Relaxed structures: F-43m AlP(110) on Fd-3m Si(111)

6 cells of AlP(110) on 10 of Si(111), with [1-1-2] along [1-21]; the film is strained by +1.5% and −0.6% in the plane and +0.0% along its normal. The learned potential PET-MAD placed the film on the substrate, for up to three pairs of terminations. DFT then relaxed up to 6 Å on each side of the interface, with the rest of the substrate held and the rest of the film rigid, and the same atoms of each slab alone.

The interface (60 Al, 10 H, 60 P and 160 Si atoms), relaxed in r2SCAN+rVV10:
290
Lattice="0 6.6516 0 -19.2015 0 0 0 0 57.6" pbc="T T F"
H -19.19 0.006 6.856
H -15.35 0.006 6.856
H -11.509 0.006 6.856
H -7.669 0.006 6.856
H -3.829 0.006 6.856
H -17.27 3.332 6.856
H -13.429 3.332 6.856
H -9.589 3.332 6.856
H -5.749 3.332 6.856
H -1.909 3.332 6.856
Si -19.193 0.004 8.35
Si -15.352 0.004 8.35
Si -11.512 0.004 8.35
Si -7.672 0.004 8.35
Si -3.832 0.004 8.35
Si -17.273 3.33 8.35
Si -13.432 3.33 8.35
Si -9.592 3.33 8.35
Si -5.752 3.33 8.35
Si -1.911 3.33 8.35
Si -17.274 1.111 9.106
Si -13.433 1.111 9.106
Si -9.593 1.111 9.106
Si -5.753 1.111 9.106
Si -1.913 1.111 9.106
Si -19.194 4.437 9.106
Si -15.354 4.437 9.106
Si -11.513 4.437 9.106
Si -7.673 4.437 9.106
Si -3.833 4.437 9.106
Si -17.272 1.112 11.455
Si -13.432 1.112 11.455
Si -9.591 1.112 11.455
Si -5.751 1.112 11.455
Si -1.911 1.112 11.455
Si -19.192 4.438 11.455
Si -15.352 4.438 11.455
Si -11.512 4.438 11.455
Si -7.671 4.438 11.455
Si -3.831 4.438 11.455
Si -19.192 2.22 12.235
Si -15.352 2.22 12.235
Si -11.511 2.22 12.235
Si -7.671 2.22 12.235
Si -3.831 2.22 12.235
Si -17.272 5.546 12.235
Si -13.431 5.546 12.235
Si -9.591 5.546 12.235
Si -5.751 5.546 12.235
Si -1.911 5.546 12.235
Si -15.361 2.217 14.582
Si -11.521 2.217 14.582
Si -7.681 2.217 14.582
Si -3.84 2.217 14.582
Si 0 2.217 14.582
Si -17.281 5.543 14.582
Si -13.441 5.543 14.582
Si -9.601 5.543 14.582
Si -5.76 5.543 14.582
Si -1.92 5.543 14.582
Si -15.361 0 15.366
Si -11.521 0 15.366
Si -7.681 0 15.366
Si -3.84 0 15.366
Si 0 0 15.366
Si -17.281 3.326 15.366
Si -13.441 3.326 15.366
Si -9.601 3.326 15.366
Si -5.76 3.326 15.366
Si -1.92 3.326 15.366
Si -15.361 0 17.717
Si -11.521 0 17.717
Si -7.681 0 17.717
Si -3.84 0 17.717
Si 0 0 17.717
Si -17.281 3.326 17.717
Si -13.441 3.326 17.717
Si -9.601 3.326 17.717
Si -5.76 3.326 17.717
Si -1.92 3.326 17.717
Si -17.281 1.109 18.501
Si -13.441 1.109 18.501
Si -9.601 1.109 18.501
Si -5.76 1.109 18.501
Si -1.92 1.109 18.501
Si -15.361 4.434 18.501
Si -11.521 4.434 18.501
Si -7.681 4.434 18.501
Si -3.84 4.434 18.501
Si 0 4.434 18.501
Si -17.281 1.109 20.853
Si -13.441 1.109 20.853
Si -9.601 1.109 20.853
Si -5.76 1.109 20.853
Si -1.92 1.109 20.853
Si -15.361 4.434 20.853
Si -11.521 4.434 20.853
Si -7.681 4.434 20.853
Si -3.84 4.434 20.853
Si 0 4.434 20.853
Si -15.361 2.217 21.637
Si -11.521 2.217 21.637
Si -7.681 2.217 21.637
Si -3.84 2.217 21.637
Si 0 2.217 21.637
Si -17.281 5.543 21.637
Si -13.441 5.543 21.637
Si -9.601 5.543 21.637
Si -5.76 5.543 21.637
Si -1.92 5.543 21.637
Si -15.361 2.217 23.988
Si -11.521 2.217 23.988
Si -7.681 2.217 23.988
Si -3.84 2.217 23.988
Si 0 2.217 23.988
Si -17.281 5.543 23.988
Si -13.441 5.543 23.988
Si -9.601 5.543 23.988
Si -5.76 5.543 23.988
Si -1.92 5.543 23.988
Si -15.361 0 24.772
Si -11.521 0 24.772
Si -7.681 0 24.772
Si -3.84 0 24.772
Si 0 0 24.772
Si -17.281 3.326 24.772
Si -13.441 3.326 24.772
Si -9.601 3.326 24.772
Si -5.76 3.326 24.772
Si -1.92 3.326 24.772
Si -19.189 0.005 27.086
Si -11.551 0.013 27.117
Si -9.603 3.343 27.096
Si -1.899 3.308 27.105
Si -17.224 3.364 27.128
Si -15.357 6.557 27.126
Si -7.671 0.022 27.159
Si -5.775 3.289 27.154
Si -13.52 3.369 27.174
Si -3.868 6.648 27.152
Si -17.247 1.112 27.784
Si -3.837 4.396 27.838
Si -13.483 1.12 27.873
Si -9.626 1.13 27.856
Si -1.917 1.079 27.863
Si -11.51 4.439 27.873
Si -7.69 4.444 27.887
Si -19.19 4.453 27.851
Si -5.764 1.096 28.09
Si -15.405 4.431 28.207
Si -17.24 1.118 30.09
Si -13.513 1.088 30.217
Si -1.851 1.078 30.19
Si -9.615 1.195 30.188
Si -3.772 4.397 30.157
Si -11.472 4.462 30.222
Si -7.711 4.456 30.232
Si -0.102 4.477 30.183
Si -5.756 1.129 30.637
Si -19.118 2.276 30.83
Si -11.617 2.227 30.963
Si -5.725 5.353 31.028
Si -15.427 4.396 31.104
Si -13.314 5.567 31.079
Si -1.979 5.555 31.101
Si -17.519 5.665 31.106
Si -9.534 5.681 31.053
Si -3.642 2.222 31.158
Si -7.816 2.349 31.223
Si -15.417 1.98 31.273
Al -0.09 2.059 33.192
P -2.555 2.453 33.231
P -11.684 2.611 33.215
P -5.356 4.812 33.238
P -8.915 6.507 33.191
P -18.147 6.578 33.214
Al -6.555 0.154 33.334
Al -15.805 0.465 33.318
Al -9.301 2.253 33.26
Al -12.818 4.783 33.349
Al -2.914 4.808 33.277
P -15.157 4.79 33.465
Al -12.655 1.389 35.102
P -5.617 1.352 35.122
P -18.429 3.309 35.087
Al -6.322 3.595 35.12
Al -19.054 5.585 35.141
Al -3.229 1.309 35.162
P -8.658 3.417 35.21
Al -16.038 3.551 35.209
Al -9.597 5.574 35.232
P -11.924 5.802 35.248
P -15.025 1.432 35.28
P -2.235 5.815 35.25
P -18.299 0.125 37.074
P -8.726 0.136 37.082
Al -15.915 0.211 37.1
Al -6.361 0.202 37.096
Al -19.161 2.336 37.099
P -11.898 2.439 37.091
Al -9.529 2.36 37.131
P -2.36 2.402 37.086
P -15.161 4.64 37.127
Al -12.782 4.638 37.114
P -5.501 4.648 37.074
Al -3.117 4.637 37.098
P -15.123 1.291 39.03
Al -12.738 1.296 39.03
P -5.522 1.291 39.03
Al -3.137 1.296 39.03
P -18.323 3.509 39.03
Al -15.938 3.513 39.03
P -8.723 3.509 39.03
Al -6.337 3.513 39.03
Al -19.138 5.73 39.03
P -11.923 5.726 39.03
Al -9.538 5.73 39.03
P -2.322 5.726 39.03
P -18.323 0.183 40.961
Al -15.938 0.187 40.962
P -8.723 0.183 40.961
Al -6.337 0.187 40.962
Al -19.138 2.404 40.962
P -11.923 2.4 40.961
Al -9.538 2.404 40.962
P -2.322 2.4 40.961
P -15.123 4.617 40.961
Al -12.738 4.621 40.962
P -5.522 4.617 40.961
Al -3.137 4.621 40.962
P -15.123 1.291 42.892
Al -12.738 1.296 42.893
P -5.522 1.291 42.892
Al -3.137 1.296 42.893
P -18.323 3.509 42.892
Al -15.938 3.513 42.893
P -8.723 3.509 42.892
Al -6.337 3.513 42.893
Al -19.138 5.73 42.893
P -11.923 5.726 42.892
Al -9.538 5.73 42.893
P -2.322 5.726 42.892
P -18.323 0.183 44.824
Al -15.938 0.187 44.825
P -8.723 0.183 44.824
Al -6.337 0.187 44.825
Al -19.138 2.404 44.825
P -11.923 2.4 44.824
Al -9.538 2.404 44.825
P -2.322 2.4 44.824
P -15.123 4.617 44.824
Al -12.738 4.621 44.825
P -5.522 4.617 44.824
Al -3.137 4.621 44.825
Al -12.748 1.283 46.73
Al -3.147 1.283 46.73
Al -15.948 3.501 46.73
Al -6.347 3.501 46.73
Al -19.148 5.718 46.73
Al -9.547 5.718 46.73
P -15.137 1.274 46.768
P -5.536 1.274 46.768
P -18.337 3.492 46.768
P -8.736 3.492 46.768
P -11.936 5.709 46.768
P -2.336 5.709 46.768
P -18.322 0.182 48.666
P -8.721 0.182 48.666
P -11.922 2.4 48.666
P -2.321 2.4 48.666
P -15.122 4.617 48.666
P -5.521 4.617 48.666
Al -15.935 0.184 48.756
Al -6.334 0.184 48.756
Al -19.135 2.401 48.756
Al -9.534 2.401 48.756
Al -12.735 4.618 48.756
Al -3.134 4.618 48.756
Al -12.98 0.968 50.172
Al -3.379 0.968 50.172
Al -16.18 3.186 50.172
Al -6.58 3.186 50.172
Al -9.78 5.403 50.172
Al -0.179 5.403 50.172
P -15.208 1.179 50.774
P -5.607 1.179 50.774
P -18.408 3.396 50.774
P -8.808 3.396 50.774
P -12.008 5.613 50.774
P -2.407 5.613 50.774

The strained slab of F-43m AlP(110) alone (60 Al and 60 P atoms), relaxed in r2SCAN+rVV10:
120
Lattice="0 6.6516 0 -19.2015 0 0 0 0 30.72" pbc="T T F"
P -18.416 0.075 6.513
P -8.814 0.075 6.513
P -12.016 2.291 6.512
P -2.414 2.29 6.511
P -15.215 4.509 6.513
P -5.615 4.508 6.512
Al -9.788 2.081 7.114
Al -0.186 2.081 7.113
Al -12.988 4.297 7.113
Al -3.387 4.297 7.113
Al -16.187 6.516 7.113
Al -6.587 6.515 7.113
Al -12.743 1.298 8.53
Al -3.141 1.298 8.53
Al -15.943 3.515 8.53
Al -6.341 3.515 8.53
Al -19.143 5.733 8.53
Al -9.542 5.732 8.53
P -15.13 1.295 8.62
P -5.529 1.295 8.62
P -18.331 3.513 8.62
P -8.729 3.512 8.62
P -11.93 5.731 8.619
P -2.329 5.729 8.619
P -18.347 0.17 10.52
P -8.745 0.169 10.52
P -11.945 2.386 10.52
P -2.345 2.386 10.52
P -15.146 4.603 10.52
P -5.545 4.603 10.52
Al -15.956 0.18 10.558
Al -6.355 0.18 10.558
Al -19.156 2.397 10.557
Al -9.555 2.396 10.558
Al -12.755 4.614 10.557
Al -3.154 4.614 10.558
P -15.131 1.295 12.464
Al -12.746 1.299 12.465
P -5.53 1.295 12.464
Al -3.145 1.299 12.465
P -18.331 3.512 12.464
Al -15.946 3.516 12.465
P -8.73 3.512 12.464
Al -6.345 3.516 12.465
Al -19.146 5.734 12.465
P -11.931 5.729 12.464
Al -9.545 5.734 12.465
P -2.33 5.729 12.464
P -18.331 0.186 14.396
Al -15.946 0.191 14.396
P -8.73 0.186 14.396
Al -6.345 0.191 14.396
Al -19.146 2.408 14.396
P -11.931 2.404 14.396
Al -9.545 2.408 14.396
P -2.33 2.404 14.396
P -15.131 4.621 14.396
Al -12.746 4.625 14.396
P -5.53 4.621 14.396
Al -3.145 4.625 14.396
P -15.131 1.295 16.327
Al -12.746 1.299 16.328
P -5.53 1.295 16.327
Al -3.145 1.299 16.328
P -18.331 3.512 16.327
Al -15.946 3.516 16.328
P -8.73 3.512 16.327
Al -6.345 3.516 16.328
Al -19.146 5.734 16.328
P -11.931 5.729 16.327
Al -9.545 5.734 16.328
P -2.33 5.729 16.327
P -18.331 0.186 18.258
Al -15.946 0.191 18.259
P -8.73 0.186 18.258
Al -6.345 0.191 18.259
Al -19.146 2.408 18.259
P -11.931 2.404 18.258
Al -9.545 2.408 18.259
P -2.33 2.404 18.258
P -15.131 4.621 18.258
Al -12.746 4.625 18.259
P -5.53 4.621 18.258
Al -3.145 4.625 18.259
P -15.145 1.278 20.203
Al -12.755 1.287 20.164
P -5.544 1.278 20.203
Al -3.155 1.287 20.164
P -18.345 3.496 20.203
Al -15.956 3.504 20.164
P -8.744 3.496 20.203
Al -6.355 3.504 20.164
Al -19.156 5.721 20.164
P -11.944 5.713 20.203
Al -9.555 5.721 20.164
P -2.344 5.713 20.203
P -18.33 0.186 22.101
P -8.729 0.186 22.101
P -11.929 2.403 22.101
P -2.329 2.403 22.101
P -15.13 4.62 22.101
P -5.529 4.62 22.101
Al -15.943 0.188 22.191
Al -6.342 0.188 22.191
Al -19.143 2.405 22.191
Al -9.542 2.405 22.191
Al -12.743 4.622 22.191
Al -3.142 4.622 22.191
Al -12.988 0.972 23.607
Al -3.387 0.972 23.607
Al -16.188 3.189 23.607
Al -6.588 3.189 23.607
Al -9.788 5.407 23.607
Al -0.187 5.407 23.607
P -15.216 1.183 24.209
P -5.615 1.183 24.209
P -18.416 3.4 24.209
P -8.816 3.4 24.209
P -12.016 5.617 24.209
P -2.415 5.617 24.209
